Relaxed structures from a DFT study of SiHN(C(CH3)(NCH(CH3)2))(CH(CH3)2) adsorbed on Co/Si-terminated CoSi2(110)

They can include metastable forms and reference structures, such as a clean host or a free molecule. Learned potentials proposed many of the starting structures, and made any amorphous part.

A slab (C8Co40H18N2Si81), relaxed in rev-vdW-DF2 with the first 72 atoms held:
149
Lattice="13.1029 0 0 -4.3676 12.3535 0 0 0 27.5" pbc="T T F"
Co 0 0 6
Co 6.551 0 6
Si 2.184 0.772 6
Si 8.735 0.772 6
Si 0 2.316 6
Si 6.551 2.316 6
Co 2.184 3.088 6
Co 8.735 3.088 6
Si 4.368 3.861 6
Si 10.919 3.861 6
Si 2.184 5.405 6
Si 8.735 5.405 6
Co -2.184 6.177 6
Co 4.368 6.177 6
Si 0 6.949 6
Si 6.551 6.949 6
Si -2.184 8.493 6
Si 4.368 8.493 6
Co 0 9.265 6
Co 6.552 9.265 6
Si 2.184 10.037 6
Si 8.735 10.037 6
Si 0 11.581 6
Si 6.551 11.581 6
Co 3.276 0 7.891
Co 9.827 0 7.891
Si 5.46 0.772 7.891
Si 12.011 0.772 7.891
Si 3.276 2.316 7.891
Si 9.827 2.316 7.891
Co -1.092 3.088 7.891
Co 5.459 3.088 7.891
Si 1.092 3.861 7.891
Si 7.643 3.861 7.891
Si -1.092 5.405 7.891
Si 5.46 5.405 7.891
Co 1.092 6.177 7.891
Co 7.643 6.177 7.891
Si 3.276 6.949 7.891
Si 9.827 6.949 7.891
Si 1.092 8.493 7.891
Si 7.643 8.493 7.891
Co -3.276 9.265 7.891
Co 3.276 9.265 7.891
Si -1.092 10.037 7.891
Si 5.46 10.037 7.891
Si -3.276 11.581 7.891
Si 3.276 11.581 7.891
Co 0 0 9.783
Co 6.551 0 9.783
Si 2.184 0.772 9.783
Si 8.735 0.772 9.783
Si 0 2.316 9.783
Si 6.551 2.316 9.783
Co 2.184 3.088 9.783
Co 8.735 3.088 9.783
Si 4.368 3.861 9.783
Si 10.919 3.861 9.783
Si 2.184 5.405 9.783
Si 8.735 5.405 9.783
Co -2.184 6.177 9.783
Co 4.368 6.177 9.783
Si 0 6.949 9.783
Si 6.551 6.949 9.783
Si -2.184 8.493 9.783
Si 4.368 8.493 9.783
Co 0 9.265 9.783
Co 6.552 9.265 9.783
Si 2.184 10.037 9.783
Si 8.735 10.037 9.783
Si 0 11.581 9.783
Si 6.551 11.581 9.783
Co 3.269 0.004 11.643
Co 9.815 0.006 11.62
Co 12.006 3.088 11.638
Si 1.063 3.883 11.633
Co 1.083 6.186 11.639
Si 3.26 6.968 11.636
Co -3.261 9.265 11.628
Co 3.273 9.274 11.628
Si 5.472 0.747 11.735
Si 12.014 0.758 11.692
Si 3.282 2.303 11.685
Si 9.831 2.316 11.663
Si 7.661 3.863 11.705
Si -1.105 5.415 11.709
Si 5.447 5.407 11.712
Co 7.651 6.19 11.661
Si 9.854 6.95 11.708
Si 1.076 8.507 11.705
Si 7.647 8.53 11.694
Si -1.07 10.028 11.707
Si 5.473 10.041 11.696
Si -3.296 11.586 11.689
Si 3.264 11.581 11.687
Co 5.476 3.081 11.834
Si 6.498 7.041 13.442
Si 8.735 0.756 13.516
Si -0.03 2.29 13.549
Co 2.127 3.092 13.476
Co 8.819 3.075 13.522
Si 2.192 5.386 13.549
Si 8.796 5.387 13.493
Co 4.307 6.298 13.489
Si -2.211 8.522 13.548
Si 8.783 10.014 13.539
Si -0.052 11.573 13.542
Si 2.194 0.683 13.601
Si 6.602 2.26 13.644
Si 10.985 3.862 13.565
Co -2.15 6.199 13.595
Si 0.051 6.93 13.554
Si 4.371 8.582 13.569
Co 0 9.247 13.6
Co 6.571 9.329 13.585
Si 2.205 9.949 13.558
Si 6.496 11.64 13.551
Co 2.207 12.24 13.568
Co 8.704 12.325 13.567
Si 4.297 3.944 13.655
N 6.039 2.528 15.288
Si 2.484 2.432 15.483
C 4.985 3.536 15.516
H 6.395 5.17 15.479
H 2.615 12.269 15.671
H 8.767 1.865 16.044
C 5.597 4.798 16.135
N 3.865 3.003 16.337
H 4.847 5.596 16.257
H 5.361 0.129 16.417
C 6.423 0.392 16.512
H 1.541 1.888 16.506
C 6.62 1.908 16.505
H 8.197 3.401 16.736
C 8.075 2.309 16.776
H 6.061 4.604 17.116
H 6.027 2.301 17.342
H 2.459 12.292 17.433
H 2.914 5.228 17.585
H 8.382 1.96 17.776
C 3.793 3.24 17.811
H 1.728 3.94 17.91
H 4.768 3.638 18.123
C 2.74 4.302 18.152
H 4.309 1.184 18.348
H 2.566 1.527 18.407
C 3.561 1.948 18.601
H 2.765 4.541 19.226
H 3.633 2.157 19.679

A slab (C8Co40H18N2Si81), relaxed in rev-vdW-DF2 with the first 72 atoms held:
149
Lattice="13.1029 0 0 -4.3676 12.3535 0 0 0 27.5" pbc="T T F"
Co 0 0 6
Co 6.551 0 6
Si 2.184 0.772 6
Si 8.735 0.772 6
Si 0 2.316 6
Si 6.551 2.316 6
Co 2.184 3.088 6
Co 8.735 3.088 6
Si 4.368 3.861 6
Si 10.919 3.861 6
Si 2.184 5.405 6
Si 8.735 5.405 6
Co -2.184 6.177 6
Co 4.368 6.177 6
Si 0 6.949 6
Si 6.551 6.949 6
Si -2.184 8.493 6
Si 4.368 8.493 6
Co 0 9.265 6
Co 6.552 9.265 6
Si 2.184 10.037 6
Si 8.735 10.037 6
Si 0 11.581 6
Si 6.551 11.581 6
Co 3.276 0 7.891
Co 9.827 0 7.891
Si 5.46 0.772 7.891
Si 12.011 0.772 7.891
Si 3.276 2.316 7.891
Si 9.827 2.316 7.891
Co -1.092 3.088 7.891
Co 5.459 3.088 7.891
Si 1.092 3.861 7.891
Si 7.643 3.861 7.891
Si -1.092 5.405 7.891
Si 5.46 5.405 7.891
Co 1.092 6.177 7.891
Co 7.643 6.177 7.891
Si 3.276 6.949 7.891
Si 9.827 6.949 7.891
Si 1.092 8.493 7.891
Si 7.643 8.493 7.891
Co -3.276 9.265 7.891
Co 3.276 9.265 7.891
Si -1.092 10.037 7.891
Si 5.46 10.037 7.891
Si -3.276 11.581 7.891
Si 3.276 11.581 7.891
Co 0 0 9.783
Co 6.551 0 9.783
Si 2.184 0.772 9.783
Si 8.735 0.772 9.783
Si 0 2.316 9.783
Si 6.551 2.316 9.783
Co 2.184 3.088 9.783
Co 8.735 3.088 9.783
Si 4.368 3.861 9.783
Si 10.919 3.861 9.783
Si 2.184 5.405 9.783
Si 8.735 5.405 9.783
Co -2.184 6.177 9.783
Co 4.368 6.177 9.783
Si 0 6.949 9.783
Si 6.551 6.949 9.783
Si -2.184 8.493 9.783
Si 4.368 8.493 9.783
Co 0 9.265 9.783
Co 6.552 9.265 9.783
Si 2.184 10.037 9.783
Si 8.735 10.037 9.783
Si 0 11.581 9.783
Si 6.551 11.581 9.783
Co 9.824 0.021 11.648
Co 11.98 3.093 11.629
Co 1.091 6.167 11.625
Co 7.661 6.159 11.65
Co 3.279 9.254 11.631
Co 9.819 9.27 11.629
Si 3.269 11.547 11.633
Co -1.108 12.342 11.637
Si 5.436 0.735 11.659
Si 12.032 0.774 11.704
Si 3.261 2.304 11.685
Si 1.083 3.848 11.694
Si -1.099 5.422 11.682
Si 5.465 5.436 11.694
Si 3.271 6.943 11.686
Si 9.859 6.958 11.688
Si 1.077 8.492 11.704
Si 7.635 8.504 11.698
Si -1.084 10.017 11.708
Si 5.47 10.036 11.681
Si -3.299 11.587 11.71
Si 9.796 2.347 11.751
Co 5.505 3.08 11.783
Si 7.693 3.845 11.753
Si 4.224 3.949 13.416
Si 8.744 0.635 13.53
Si 2.21 0.758 13.539
Si 8.8 5.468 13.504
Co 4.344 6.221 13.55
Si 6.555 6.982 13.522
Si 4.352 8.542 13.545
Si 2.185 10.003 13.546
Si 0.012 11.569 13.531
Si 6.568 11.604 13.512
Co 2.2 12.31 13.499
Co 0.009 0.013 13.59
Si 6.621 2.219 13.56
Si -0.065 2.353 13.559
Co 2.147 3.073 13.563
Si 11.018 3.877 13.599
Si 2.133 5.441 13.587
Co -2.138 6.206 13.568
Si 0.068 6.913 13.561
Si -2.236 8.537 13.559
Co -0.014 9.231 13.588
Co 6.557 9.301 13.567
Si 8.786 10.024 13.575
Co 8.842 3.114 13.821
H 6.701 4.888 15.06
N 7.204 2.888 15.22
Si 9.874 1.801 15.281
C 6.801 4.186 15.905
H 11.091 1.566 16.102
H 4.658 3.692 16.061
H 5.194 1.514 16.186
C 7.315 1.829 16.174
H 8.874 4.738 16.324
H 4.238 11.091 16.375
N 8.528 1.462 16.529
C 5.46 4.171 16.641
H 6.147 0.106 16.689
H 5.905 11.594 16.736
C 6.079 1.203 16.751
C 7.902 4.689 16.833
H 5.157 5.218 16.797
H 7.644 5.704 17.173
C 4.891 11.511 17.155
H 5.525 3.691 17.628
C 8.743 0.506 17.655
H 7.998 4.05 17.726
H 5.934 1.477 17.81
H 4.927 10.805 17.998
H 7.767 0.346 18.132
H 10.67 1.325 18.279
C 9.666 1.152 18.689
H 9.261 2.113 19.038
H 9.761 0.482 19.555

A slab (C8Co40H18N2Si81), relaxed in rev-vdW-DF2 with the first 72 atoms held:
149
Lattice="13.1029 0 0 -4.3676 12.3535 0 0 0 27.5" pbc="T T F"
Co 0 0 6
Co 6.551 0 6
Si 2.184 0.772 6
Si 8.735 0.772 6
Si 0 2.316 6
Si 6.551 2.316 6
Co 2.184 3.088 6
Co 8.735 3.088 6
Si 4.368 3.861 6
Si 10.919 3.861 6
Si 2.184 5.405 6
Si 8.735 5.405 6
Co -2.184 6.177 6
Co 4.368 6.177 6
Si 0 6.949 6
Si 6.551 6.949 6
Si -2.184 8.493 6
Si 4.368 8.493 6
Co 0 9.265 6
Co 6.552 9.265 6
Si 2.184 10.037 6
Si 8.735 10.037 6
Si 0 11.581 6
Si 6.551 11.581 6
Co 3.276 0 7.891
Co 9.827 0 7.891
Si 5.46 0.772 7.891
Si 12.011 0.772 7.891
Si 3.276 2.316 7.891
Si 9.827 2.316 7.891
Co -1.092 3.088 7.891
Co 5.459 3.088 7.891
Si 1.092 3.861 7.891
Si 7.643 3.861 7.891
Si -1.092 5.405 7.891
Si 5.46 5.405 7.891
Co 1.092 6.177 7.891
Co 7.643 6.177 7.891
Si 3.276 6.949 7.891
Si 9.827 6.949 7.891
Si 1.092 8.493 7.891
Si 7.643 8.493 7.891
Co -3.276 9.265 7.891
Co 3.276 9.265 7.891
Si -1.092 10.037 7.891
Si 5.46 10.037 7.891
Si -3.276 11.581 7.891
Si 3.276 11.581 7.891
Co 0 0 9.783
Co 6.551 0 9.783
Si 2.184 0.772 9.783
Si 8.735 0.772 9.783
Si 0 2.316 9.783
Si 6.551 2.316 9.783
Co 2.184 3.088 9.783
Co 8.735 3.088 9.783
Si 4.368 3.861 9.783
Si 10.919 3.861 9.783
Si 2.184 5.405 9.783
Si 8.735 5.405 9.783
Co -2.184 6.177 9.783
Co 4.368 6.177 9.783
Si 0 6.949 9.783
Si 6.551 6.949 9.783
Si -2.184 8.493 9.783
Si 4.368 8.493 9.783
Co 0 9.265 9.783
Co 6.552 9.265 9.783
Si 2.184 10.037 9.783
Si 8.735 10.037 9.783
Si 0 11.581 9.783
Si 6.551 11.581 9.783
Co 3.273 0.007 11.623
Co 9.817 0.01 11.636
Co 5.447 3.087 11.626
Co 7.631 6.18 11.61
Co -3.273 9.27 11.609
Si 12.003 0.734 11.678
Si 5.468 0.762 11.692
Si 3.23 2.302 11.698
Si 9.792 2.318 11.7
Co -1.091 3.089 11.701
Si 1.117 3.85 11.719
Si 7.639 3.866 11.697
Si -1.099 5.416 11.69
Si 5.446 5.412 11.691
Si 3.311 6.977 11.67
Si 9.805 6.961 11.667
Si 1.1 8.524 11.697
Si 7.638 8.514 11.692
Co 3.285 9.281 11.656
Si -1.09 10.048 11.688
Si 5.483 10.046 11.696
Si -3.282 11.585 11.696
Si 3.258 11.606 11.712
Co 1.138 6.151 11.841
Si 0.048 2.186 13.42
Si 10.782 3.942 13.439
Si -0.156 7.101 13.411
Si 6.512 2.325 13.532
Si 4.407 3.731 13.505
Co 10.848 6.227 13.523
Si 4.396 8.514 13.544
Si 2.193 10.053 13.534
Co 6.542 0.02 13.591
Si 2.227 0.705 13.578
Si 8.76 0.758 13.566
Co 8.684 3.088 13.575
Si 8.639 5.453 13.591
Co 4.439 6.232 13.602
Si 6.633 6.985 13.552
Si -2.245 8.57 13.595
Co -0.008 9.34 13.564
Co 6.582 9.309 13.573
Si 8.805 9.982 13.557
Si 6.499 11.627 13.565
Si -0.043 11.663 13.571
Co 8.717 12.301 13.572
Co 2.154 3.04 13.664
Si 2.378 5.36 13.654
H -0.037 5.212 14.868
N 1.821 4.387 15.241
Si 4.976 5.103 15.378
C 0.49 4.882 15.781
H -0.631 2.987 15.926
H 1.387 6.845 16.141
C 2.633 3.778 16.204
H 6.242 5.042 16.155
H 1.233 2.161 16.376
C -0.483 3.931 16.472
N 3.861 4.223 16.532
H -1.46 4.441 16.487
C 0.765 6.101 16.662
H 5.118 1.794 16.755
C 2.066 2.584 16.939
H 6.431 2.972 16.937
H -0.184 6.583 16.94
H 2.832 1.801 17.018
C 5.539 2.557 17.427
H -0.21 3.708 17.512
H 1.284 5.805 17.589
C 4.514 3.643 17.759
H 1.721 2.825 17.958
H 5.956 5.247 18.194
H 3.711 3.182 18.344
H 5.857 2.061 18.356
C 5.079 4.76 18.639
H 4.316 5.527 18.834
H 5.387 4.328 19.602

A slab (C8Co40H18N2Si81), relaxed in rev-vdW-DF2 with the first 72 atoms held:
149
Lattice="13.1029 0 0 -4.3676 12.3535 0 0 0 27.5" pbc="T T F"
Co 0 0 6
Co 6.551 0 6
Si 2.184 0.772 6
Si 8.735 0.772 6
Si 0 2.316 6
Si 6.551 2.316 6
Co 2.184 3.088 6
Co 8.735 3.088 6
Si 4.368 3.861 6
Si 10.919 3.861 6
Si 2.184 5.405 6
Si 8.735 5.405 6
Co -2.184 6.177 6
Co 4.368 6.177 6
Si 0 6.949 6
Si 6.551 6.949 6
Si -2.184 8.493 6
Si 4.368 8.493 6
Co 0 9.265 6
Co 6.552 9.265 6
Si 2.184 10.037 6
Si 8.735 10.037 6
Si 0 11.581 6
Si 6.551 11.581 6
Co 3.276 0 7.891
Co 9.827 0 7.891
Si 5.46 0.772 7.891
Si 12.011 0.772 7.891
Si 3.276 2.316 7.891
Si 9.827 2.316 7.891
Co -1.092 3.088 7.891
Co 5.459 3.088 7.891
Si 1.092 3.861 7.891
Si 7.643 3.861 7.891
Si -1.092 5.405 7.891
Si 5.46 5.405 7.891
Co 1.092 6.177 7.891
Co 7.643 6.177 7.891
Si 3.276 6.949 7.891
Si 9.827 6.949 7.891
Si 1.092 8.493 7.891
Si 7.643 8.493 7.891
Co -3.276 9.265 7.891
Co 3.276 9.265 7.891
Si -1.092 10.037 7.891
Si 5.46 10.037 7.891
Si -3.276 11.581 7.891
Si 3.276 11.581 7.891
Co 0 0 9.783
Co 6.551 0 9.783
Si 2.184 0.772 9.783
Si 8.735 0.772 9.783
Si 0 2.316 9.783
Si 6.551 2.316 9.783
Co 2.184 3.088 9.783
Co 8.735 3.088 9.783
Si 4.368 3.861 9.783
Si 10.919 3.861 9.783
Si 2.184 5.405 9.783
Si 8.735 5.405 9.783
Co -2.184 6.177 9.783
Co 4.368 6.177 9.783
Si 0 6.949 9.783
Si 6.551 6.949 9.783
Si -2.184 8.493 9.783
Si 4.368 8.493 9.783
Co 0 9.265 9.783
Co 6.552 9.265 9.783
Si 2.184 10.037 9.783
Si 8.735 10.037 9.783
Si 0 11.581 9.783
Si 6.551 11.581 9.783
Co 9.823 0.01 11.625
Co -1.084 3.095 11.625
Co 1.079 6.176 11.621
Co 3.274 9.246 11.63
Co -3.269 9.271 11.637
Co -1.097 12.347 11.648
Si 5.462 0.746 11.698
Si 12.021 0.77 11.703
Si 3.274 2.315 11.692
Si 9.837 2.319 11.678
Si 1.106 3.856 11.69
Si 7.658 3.859 11.703
Si -1.108 5.416 11.706
Si 5.45 5.413 11.709
Co 7.63 6.19 11.689
Si 3.27 6.934 11.685
Si 9.844 6.949 11.697
Si 1.074 8.493 11.711
Si 7.647 8.531 11.675
Si -1.081 10.015 11.706
Si 5.456 10.039 11.68
Si -3.298 11.588 11.701
Si 3.282 11.564 11.673
Co 5.475 3.082 11.752
Si 2.162 0.777 13.503
Co 8.792 3.075 13.535
Si 8.787 5.377 13.491
Co 6.541 9.314 13.528
Si 8.74 10.042 13.544
Si 0.007 11.535 13.502
Si 6.519 11.626 13.549
Co 2.203 12.263 13.53
Co 13.096 0.015 13.586
Si 8.752 0.737 13.571
Si 6.607 2.226 13.556
Si -0.028 2.349 13.553
Co 2.186 3.091 13.555
Si 4.392 3.861 13.624
Si 10.981 3.852 13.563
Si 2.113 5.413 13.571
Co 4.294 6.109 13.584
Co -2.164 6.2 13.591
Si 0.059 6.897 13.562
Si 6.616 7.03 13.57
Si -2.233 8.521 13.552
Si 4.351 8.472 13.555
Co -0.015 9.224 13.597
Si 2.21 9.951 13.564
N 5.626 2.97 15.137
H 4.053 1.632 15.157
Si 5.455 6.13 15.42
C 4.691 2.067 15.947
C 6.599 3.602 15.962
H 6.014 0.323 16.068
H 7.623 1.718 16.149
H 8.574 6.831 16.073
H 8.683 3.126 16.265
H 3.279 3.698 16.284
N 6.535 4.891 16.255
C 7.687 2.735 16.54
H 5.273 7.053 16.581
C 5.321 0.901 16.701
C 3.81 2.918 16.854
H 4.506 0.217 16.984
C 8.064 6.799 17.045
H 7.326 7.61 17.079
H 3.051 2.276 17.327
C 7.465 5.421 17.326
H 8.314 4.73 17.368
H 5.835 1.208 17.624
H 7.632 2.693 17.641
H 4.393 3.4 17.655
H 8.817 6.991 17.824
C 6.726 5.376 18.664
H 5.861 6.054 18.655
H 6.368 4.362 18.896
H 7.403 5.694 19.469
